Relaxed structures from a DFT study of interstitial Cl at the Lomer edge dislocation in Si (Fd-3m)

They can include metastable forms and reference structures, such as a clean host or a free molecule. Learned potentials proposed many of the starting structures, and made any amorphous part.

The defect in the perfect supercell (ClSi576, net moment 1 μB), relaxed in r2SCAN:
577
Lattice="20.0042 -18.8602 0 20.0042 18.8602 0 0 0 15.3993" pbc="T T T"
Si 20.007 -16.494 0.002
Si 22.23 -15.715 0.002
Si 22.229 -13.357 0.002
Si 15.563 -13.336 0.003
Si 17.789 -12.559 0.002
Si 24.452 -12.576 0.002
Si 11.112 -10.203 0
Si 17.787 -10.205 0.002
Si 24.452 -10.217 0.002
Si 13.336 -9.423 0.001
Si 20.011 -9.425 0.001
Si 26.675 -9.438 0.002
Si 13.336 -7.068 0
Si 20.01 -7.071 0.001
Si 26.673 -7.075 0.004
Si 8.885 -6.285 0
Si 15.56 -6.287 0.001
Si 22.233 -6.285 0.001
Si 28.897 -6.291 0.017
Si 8.886 -3.93 0
Si 15.561 -3.932 0.001
Si 22.231 -3.928 0.002
Si 17.786 -3.151 0.001
Si 4.437 -3.145 -0.001
Si 11.111 -3.149 0
Si 24.452 -3.14 0.004
Si 4.439 -0.789 0
Si 11.112 -0.794 0
Si 17.787 -0.796 0.001
Si 24.452 -0.782 0.002
Si 37.789 -0.771 0.001
Si 31.105 -0.697 0.028
Si 0.004 0.005 0.004
Si 6.663 -0.009 0
Si 13.336 -0.014 0.001
Si 20.008 -0.005 0.001
Si 26.672 0.01 0.004
Si 33.347 0.056 0.013
Si 6.662 2.346 0.001
Si 13.338 2.341 0.001
Si 20.007 2.352 0
Si 26.672 2.368 0.001
Si 33.341 2.405 0.01
Si 8.886 3.123 0.002
Si 15.566 3.112 0.002
Si 22.228 3.143 0
Si 28.889 3.168 0.005
Si 35.572 3.172 0.004
Si 8.883 5.476 0.003
Si 15.57 5.463 0.007
Si 22.227 5.501 0
Si 28.891 5.522 0.001
Si 11.108 6.248 0.003
Si 17.783 6.274 0.001
Si 24.447 6.29 0
Si 31.116 6.302 0.002
Si 11.108 8.6 0.01
Si 17.781 8.633 0
Si 24.446 8.647 -0.001
Si 13.366 9.278 0.049
Si 20 9.428 -0.001
Si 26.667 9.436 0
Si 26.665 11.792 0
Si 22.216 12.573 -0.001
Si 22.218 14.93 -0.001
Si 31.064 -3.05 0.103
Si 13.367 11.604 0.096
Si 18.896 -15.709 1.926
Si 18.895 -13.352 1.926
Si 25.56 -13.365 1.927
Si 14.449 -12.557 1.928
Si 21.118 -12.571 1.927
Si 14.449 -10.204 1.927
Si 21.118 -10.214 1.926
Si 27.782 -10.227 1.927
Si 9.999 -9.422 1.925
Si 16.673 -9.424 1.927
Si 23.341 -9.43 1.927
Si 9.999 -7.067 1.925
Si 16.673 -7.069 1.926
Si 23.339 -7.072 1.927
Si 30 -7.09 1.937
Si 12.223 -6.286 1.925
Si 18.898 -6.289 1.926
Si 25.561 -6.287 1.93
Si 32.218 -6.309 1.923
Si 5.549 -3.928 1.924
Si 12.224 -3.931 1.925
Si 18.898 -3.935 1.925
Si 25.561 -3.928 1.929
Si 32.245 -3.937 1.935
Si 14.448 -3.15 1.925
Si 7.773 -3.146 1.925
Si 21.119 -3.145 1.927
Si 27.784 -3.141 1.93
Si 34.454 -3.125 1.932
Si 1.112 -0.784 1.927
Si 7.775 -0.791 1.925
Si 14.45 -0.795 1.925
Si 21.12 -0.788 1.926
Si 27.784 -0.778 1.926
Si 34.453 -0.765 1.928
Si 3.334 -0.001 1.927
Si 9.999 -0.012 1.926
Si 16.674 -0.017 1.926
Si 23.341 0.001 1.927
Si 36.678 0.013 1.926
Si 10 2.343 1.927
Si 16.677 2.337 1.928
Si 3.334 2.356 1.927
Si 23.34 2.358 1.925
Si 29.999 2.402 1.939
Si 36.677 2.37 1.926
Si 5.556 3.138 1.926
Si 12.224 3.122 1.927
Si 18.895 3.136 1.925
Si 25.56 3.149 1.927
Si 32.227 3.175 1.936
Si 12.226 5.475 1.931
Si 18.895 5.493 1.926
Si 25.56 5.507 1.925
Si 32.228 5.526 1.93
Si 14.463 6.22 1.946
Si 7.779 6.276 1.927
Si 21.115 6.286 1.924
Si 27.78 6.299 1.927
Si 21.112 8.644 1.924
Si 27.78 8.655 1.925
Si 10.001 9.411 1.929
Si 16.669 9.427 1.921
Si 23.333 9.432 1.924
Si 16.646 11.796 1.906
Si 23.329 11.789 1.923
Si 18.877 12.575 1.918
Si 25.552 12.577 1.923
Si 18.881 14.935 1.92
Si 21.106 15.718 1.923
Si 29.991 0.055 1.954
Si 14.479 8.56 1.97
Si 8.885 -6.283 3.849
Si 8.886 -3.928 3.849
Si 15.561 -3.933 3.85
Si 17.787 -3.156 3.849
Si 4.438 -3.143 3.849
Si 11.111 -3.148 3.85
Si 17.789 -0.803 3.847
Si 31.12 -0.782 3.848
Si 20.007 -0.006 3.85
Si 20.008 2.351 3.849
Si 22.228 3.143 3.849
Si 22.227 5.501 3.848
Si 17.783 6.282 3.849
Si 24.447 6.292 3.848
Si 17.782 8.644 3.847
Si 24.446 8.649 3.848
Si 13.338 9.413 3.849
Si 20.002 9.431 3.849
Si 26.666 9.442 3.847
Si 19.991 11.79 3.845
Si 26.665 11.796 3.848
Si 15.552 12.575 3.845
Si 22.216 12.575 3.847
Si 22.218 14.932 3.848
Si 17.777 15.721 3.85
Si 20.004 -16.5 3.85
Si 22.227 -15.717 3.851
Si 15.559 -13.35 3.851
Si 22.228 -13.359 3.851
Si 17.783 -12.568 3.851
Si 24.451 -12.576 3.851
Si 11.11 -10.202 3.852
Si 17.783 -10.212 3.851
Si 24.451 -10.218 3.852
Si 13.335 -9.423 3.851
Si 20.007 -9.43 3.851
Si 26.674 -9.435 3.852
Si 13.335 -7.068 3.85
Si 20.007 -7.074 3.852
Si 26.672 -7.077 3.853
Si 15.56 -6.288 3.85
Si 22.229 -6.288 3.852
Si 28.893 -6.291 3.857
Si 22.23 -3.931 3.853
Si 28.898 -3.932 3.853
Si 35.559 -3.926 3.855
Si 24.452 -3.144 3.855
Si 31.121 -3.149 3.858
Si 4.443 -0.787 3.851
Si 11.113 -0.794 3.85
Si 24.452 -0.785 3.852
Si 37.784 -0.781 3.85
Si -0.001 0.003 3.85
Si 6.666 -0.004 3.851
Si 13.337 -0.014 3.85
Si 26.673 0.003 3.852
Si 33.339 0.012 3.854
Si 13.339 2.341 3.852
Si 6.667 2.353 3.851
Si 26.672 2.363 3.851
Si 33.339 2.371 3.852
Si 8.891 3.134 3.851
Si 15.568 3.11 3.858
Si 28.888 3.168 3.862
Si 35.563 3.153 3.851
Si 8.891 5.491 3.851
Si 15.573 5.46 3.866
Si 28.89 5.523 3.856
Si 11.115 6.272 3.851
Si 31.114 6.304 3.854
Si 11.116 8.63 3.854
Si 13.335 11.778 3.853
Si 18.893 -15.713 5.775
Si 18.894 -13.356 5.775
Si 25.561 -13.363 5.775
Si 14.447 -12.565 5.775
Si 21.117 -12.573 5.775
Si 14.448 -10.209 5.775
Si 21.118 -10.216 5.775
Si 27.785 -10.222 5.776
Si 9.997 -9.418 5.774
Si 16.671 -9.427 5.775
Si 23.34 -9.431 5.776
Si 9.998 -7.064 5.774
Si 16.672 -7.072 5.775
Si 23.34 -7.074 5.777
Si 30.008 -7.08 5.779
Si 12.222 -6.285 5.774
Si 18.895 -6.29 5.776
Si 25.563 -6.288 5.779
Si 32.229 -6.294 5.786
Si 5.551 -3.928 5.774
Si 12.223 -3.931 5.774
Si 18.897 -3.935 5.776
Si 25.566 -3.93 5.779
Si 32.23 -3.932 5.792
Si 14.448 -3.152 5.775
Si 7.774 -3.145 5.774
Si 21.118 -3.146 5.776
Si 27.789 -3.144 5.781
Si 34.449 -3.139 5.782
Si 1.109 -0.785 5.775
Si 7.778 -0.789 5.774
Si 14.45 -0.798 5.774
Si 21.117 -0.789 5.774
Si 27.787 -0.785 5.776
Si 34.45 -0.779 5.777
Si 3.332 0 5.775
Si 10.001 -0.008 5.775
Si 16.679 -0.029 5.772
Si 23.337 0.001 5.774
Si 30.01 0 5.775
Si 36.673 0.005 5.775
Si 10.002 2.348 5.774
Si 16.685 2.319 5.77
Si 3.333 2.357 5.775
Si 23.337 2.358 5.774
Si 30.007 2.364 5.775
Si 36.674 2.364 5.775
Si 5.556 3.14 5.775
Si 12.226 3.129 5.774
Si 18.897 3.136 5.772
Si 25.557 3.149 5.773
Si 32.227 3.156 5.775
Si 12.228 5.486 5.774
Si 18.898 5.495 5.771
Si 25.558 5.507 5.773
Si 32.227 5.513 5.774
Si 7.78 6.28 5.775
Si 14.451 6.269 5.774
Si 21.118 6.286 5.773
Si 27.773 6.313 5.771
Si 14.449 8.632 5.773
Si 21.117 8.644 5.772
Si 27.776 8.664 5.772
Si 10.004 9.422 5.776
Si 16.669 9.427 5.773
Si 23.337 9.433 5.773
Si 16.663 11.787 5.773
Si 23.33 11.79 5.772
Si 18.885 12.575 5.774
Si 25.553 12.577 5.773
Si 18.886 14.933 5.776
Si 21.109 15.718 5.775
Si 20.003 -18.858 7.7
Si 20.004 -16.5 7.699
Si 22.227 -15.716 7.699
Si 22.228 -13.359 7.7
Si 15.559 -13.349 7.699
Si 17.783 -12.568 7.699
Si 24.451 -12.576 7.7
Si 11.111 -10.2 7.697
Si 17.784 -10.211 7.7
Si 24.451 -10.218 7.7
Si 13.335 -9.421 7.698
Si 20.007 -9.429 7.7
Si 26.674 -9.435 7.701
Si 13.335 -7.067 7.699
Si 20.008 -7.073 7.7
Si 26.674 -7.076 7.703
Si 8.884 -6.284 7.7
Si 15.56 -6.287 7.7
Si 22.23 -6.287 7.701
Si 28.896 -6.291 7.703
Si 8.886 -3.929 7.699
Si 15.561 -3.932 7.7
Si 22.231 -3.93 7.701
Si 28.901 -3.931 7.71
Si 35.557 -3.927 7.708
Si 17.786 -3.154 7.701
Si 31.125 -3.152 7.731
Si 4.439 -3.143 7.699
Si 11.111 -3.15 7.699
Si 24.453 -3.142 7.701
Si 4.444 -0.787 7.698
Si 11.112 -0.795 7.698
Si 17.788 -0.8 7.7
Si 24.45 -0.784 7.698
Si 31.121 -0.782 7.703
Si 37.784 -0.781 7.7
Si 6.667 -0.004 7.699
Si 13.337 -0.016 7.698
Si 20.007 -0.005 7.699
Si 26.67 0.005 7.697
Si 33.339 0.013 7.7
Si 13.339 2.338 7.695
Si 6.667 2.352 7.699
Si 20.008 2.352 7.698
Si 26.671 2.366 7.697
Si 33.34 2.372 7.699
Si 8.891 3.134 7.699
Si 15.571 3.099 7.684
Si 22.228 3.143 7.699
Si 28.883 3.181 7.679
Si 35.563 3.154 7.699
Si 15.579 5.445 7.671
Si 8.891 5.491 7.699
Si 22.227 5.501 7.698
Si 28.887 5.531 7.688
Si 11.116 6.27 7.698
Si 17.785 6.276 7.695
Si 24.447 6.291 7.698
Si 31.113 6.306 7.694
Si 11.117 8.628 7.697
Si 17.787 8.637 7.693
Si 24.446 8.649 7.699
Si 13.339 9.411 7.699
Si 20.005 9.429 7.696
Si 26.666 9.44 7.7
Si 13.335 11.779 7.719
Si 19.997 11.788 7.698
Si 26.664 11.795 7.7
Si 15.553 12.573 7.704
Si 22.219 12.574 7.698
Si 22.221 14.932 7.699
Si 17.775 15.72 7.702
Si 18.896 -15.709 9.623
Si 18.896 -13.352 9.624
Si 25.56 -13.365 9.623
Si 14.45 -12.555 9.621
Si 21.119 -12.57 9.624
Si 14.45 -10.201 9.623
Si 21.119 -10.213 9.624
Si 27.783 -10.227 9.624
Si 9.999 -9.422 9.624
Si 16.674 -9.422 9.624
Si 23.341 -9.429 9.625
Si 9.998 -7.067 9.624
Si 16.673 -7.068 9.624
Si 23.341 -7.071 9.626
Si 30.007 -7.092 9.622
Si 12.222 -6.286 9.624
Si 18.898 -6.288 9.625
Si 25.563 -6.284 9.626
Si 5.549 -3.929 9.625
Si 12.223 -3.931 9.624
Si 18.899 -3.933 9.626
Si 25.564 -3.925 9.627
Si 14.448 -3.15 9.625
Si 7.773 -3.147 9.624
Si 21.12 -3.144 9.625
Si 27.788 -3.137 9.63
Si 34.452 -3.127 9.635
Si 1.113 -0.785 9.622
Si 7.775 -0.793 9.624
Si 14.45 -0.795 9.624
Si 21.119 -0.788 9.624
Si 27.782 -0.772 9.622
Si 34.452 -0.766 9.626
Si 3.334 -0.001 9.623
Si 9.999 -0.014 9.623
Si 16.675 -0.016 9.623
Si 23.34 0.001 9.624
Si 36.677 0.013 9.624
Si 29.979 0.084 9.575
Si 9.999 2.34 9.622
Si 16.677 2.337 9.62
Si 3.334 2.356 9.623
Si 23.339 2.359 9.624
Si 29.993 2.424 9.6
Si 36.677 2.371 9.623
Si 5.556 3.138 9.623
Si 12.224 3.117 9.621
Si 18.895 3.135 9.623
Si 25.56 3.15 9.623
Si 32.226 3.18 9.613
Si 12.227 5.47 9.616
Si 18.895 5.492 9.621
Si 25.559 5.507 9.623
Si 32.228 5.531 9.618
Si 14.47 6.195 9.589
Si 7.779 6.275 9.624
Si 21.115 6.285 9.623
Si 27.779 6.299 9.621
Si 14.494 8.527 9.553
Si 21.113 8.643 9.623
Si 27.779 8.655 9.623
Si 10.003 9.409 9.623
Si 16.676 9.415 9.619
Si 23.334 9.431 9.623
Si 16.661 11.783 9.628
Si 23.33 11.788 9.624
Si 18.886 12.572 9.625
Si 25.552 12.576 9.625
Si 18.886 14.932 9.626
Si 21.11 15.717 9.625
Si 32.228 -6.32 9.665
Si 32.237 -3.931 9.675
Si 13.396 11.495 11.442
Si 20.008 -16.493 11.548
Si 22.231 -15.714 11.547
Si 22.231 -13.355 11.548
Si 15.565 -13.332 11.546
Si 17.79 -12.556 11.548
Si 24.453 -12.574 11.548
Si 11.111 -10.203 11.549
Si 17.787 -10.203 11.549
Si 24.454 -10.214 11.549
Si 13.336 -9.422 11.549
Si 20.012 -9.424 11.55
Si 26.678 -9.433 11.549
Si 13.335 -7.068 11.549
Si 8.885 -6.285 11.549
Si 15.56 -6.287 11.55
Si 28.904 -6.279 11.536
Si 8.886 -3.93 11.549
Si 15.561 -3.932 11.55
Si 17.786 -3.151 11.55
Si 4.436 -3.146 11.55
Si 11.111 -3.149 11.549
Si 31.052 -2.957 11.482
Si 4.439 -0.791 11.549
Si 11.112 -0.794 11.549
Si 17.787 -0.796 11.549
Si 24.452 -0.782 11.549
Si 37.791 -0.771 11.546
Si 31.089 -0.633 11.498
Si 0.005 0.006 11.546
Si 6.662 -0.011 11.549
Si 13.337 -0.014 11.549
Si 20.008 -0.005 11.549
Si 26.671 0.011 11.547
Si 33.346 0.069 11.534
Si 6.66 2.343 11.549
Si 13.338 2.341 11.548
Si 20.007 2.352 11.549
Si 26.672 2.369 11.548
Si 33.344 2.414 11.538
Si 8.885 3.118 11.548
Si 15.566 3.113 11.547
Si 22.228 3.143 11.549
Si 28.889 3.167 11.546
Si 35.574 3.178 11.545
Si 8.88 5.469 11.547
Si 15.57 5.464 11.543
Si 22.226 5.501 11.548
Si 28.891 5.521 11.548
Si 11.104 6.237 11.545
Si 17.784 6.273 11.547
Si 24.447 6.29 11.549
Si 31.116 6.302 11.548
Si 11.106 8.586 11.538
Si 17.783 8.631 11.546
Si 24.446 8.647 11.549
Si 13.381 9.196 11.478
Si 20.001 9.426 11.548
Si 26.667 9.437 11.549
Si 19.995 11.785 11.55
Si 26.665 11.792 11.549
Si 22.217 12.572 11.549
Si 20.011 -7.069 11.55
Si 26.679 -7.068 11.551
Si 22.233 -6.284 11.551
Si 22.232 -3.927 11.55
Si 28.899 -3.908 11.566
Si 35.545 -3.906 11.568
Si 24.453 -3.139 11.551
Si 15.532 12.55 11.554
Si 22.217 14.929 11.55
Si 17.771 15.721 11.552
Cl 32.887 -5.106 13.083
Si 18.93 -15.666 13.474
Si 25.546 -13.382 13.475
Si 18.915 -13.321 13.474
Si 14.45 -12.559 13.475
Si 21.134 -12.553 13.475
Si 27.75 -10.271 13.474
Si 14.449 -10.204 13.475
Si 21.128 -10.201 13.475
Si 9.999 -9.422 13.474
Si 16.674 -9.424 13.475
Si 23.35 -9.421 13.475
Si 29.895 -7.169 13.475
Si 9.998 -7.067 13.474
Si 16.673 -7.069 13.475
Si 23.347 -7.066 13.476
Si 32.205 -7.118 13.476
Si 12.223 -6.286 13.475
Si 18.897 -6.287 13.475
Si 25.57 -6.281 13.477
Si 5.55 -3.93 13.474
Si 12.224 -3.931 13.475
Si 18.898 -3.932 13.475
Si 25.56 -3.924 13.478
Si 7.773 -3.148 13.474
Si 14.448 -3.15 13.475
Si 21.119 -3.144 13.476
Si 27.776 -3.126 13.479
Si 32.219 -3.09 13.502
Si 34.578 -2.853 13.481
Si 1.105 -0.788 13.474
Si 7.775 -0.792 13.474
Si 14.449 -0.795 13.474
Si 21.119 -0.787 13.475
Si 27.782 -0.767 13.475
Si 34.539 -0.554 13.473
Si 3.327 -0.006 13.474
Si 9.999 -0.013 13.475
Si 16.675 -0.016 13.474
Si 23.34 0.002 13.475
Si 29.996 0.044 13.475
Si 36.762 0.115 13.473
Si 3.326 2.349 13.474
Si 9.999 2.342 13.474
Si 16.677 2.337 13.474
Si 23.339 2.359 13.474
Si 30.002 2.396 13.478
Si 36.718 2.446 13.474
Si 5.548 3.125 13.475
Si 12.224 3.12 13.474
Si 18.895 3.135 13.474
Si 25.56 3.15 13.475
Si 32.229 3.169 13.475
Si 12.225 5.474 13.475
Si 18.894 5.492 13.474
Si 25.559 5.507 13.474
Si 32.229 5.523 13.475
Si 7.763 6.243 13.474
Si 14.459 6.229 13.478
Si 21.115 6.284 13.474
Si 27.779 6.3 13.474
Si 14.465 8.574 13.477
Si 21.112 8.642 13.473
Si 27.779 8.655 13.474
Si 9.97 9.339 13.474
Si 16.669 9.41 13.472
Si 23.334 9.431 13.474
Si 16.659 11.771 13.468
Si 23.331 11.788 13.474
Si 18.88 12.571 13.473
Si 25.553 12.574 13.474
Si 18.88 14.93 13.474
Si 21.105 15.714 13.475
Si 28.886 -3.926 15.396
Si 35.528 -3.897 15.385
Si 19.993 11.786 15.397
Si 15.522 12.576 15.37
Si 17.762 15.723 15.392
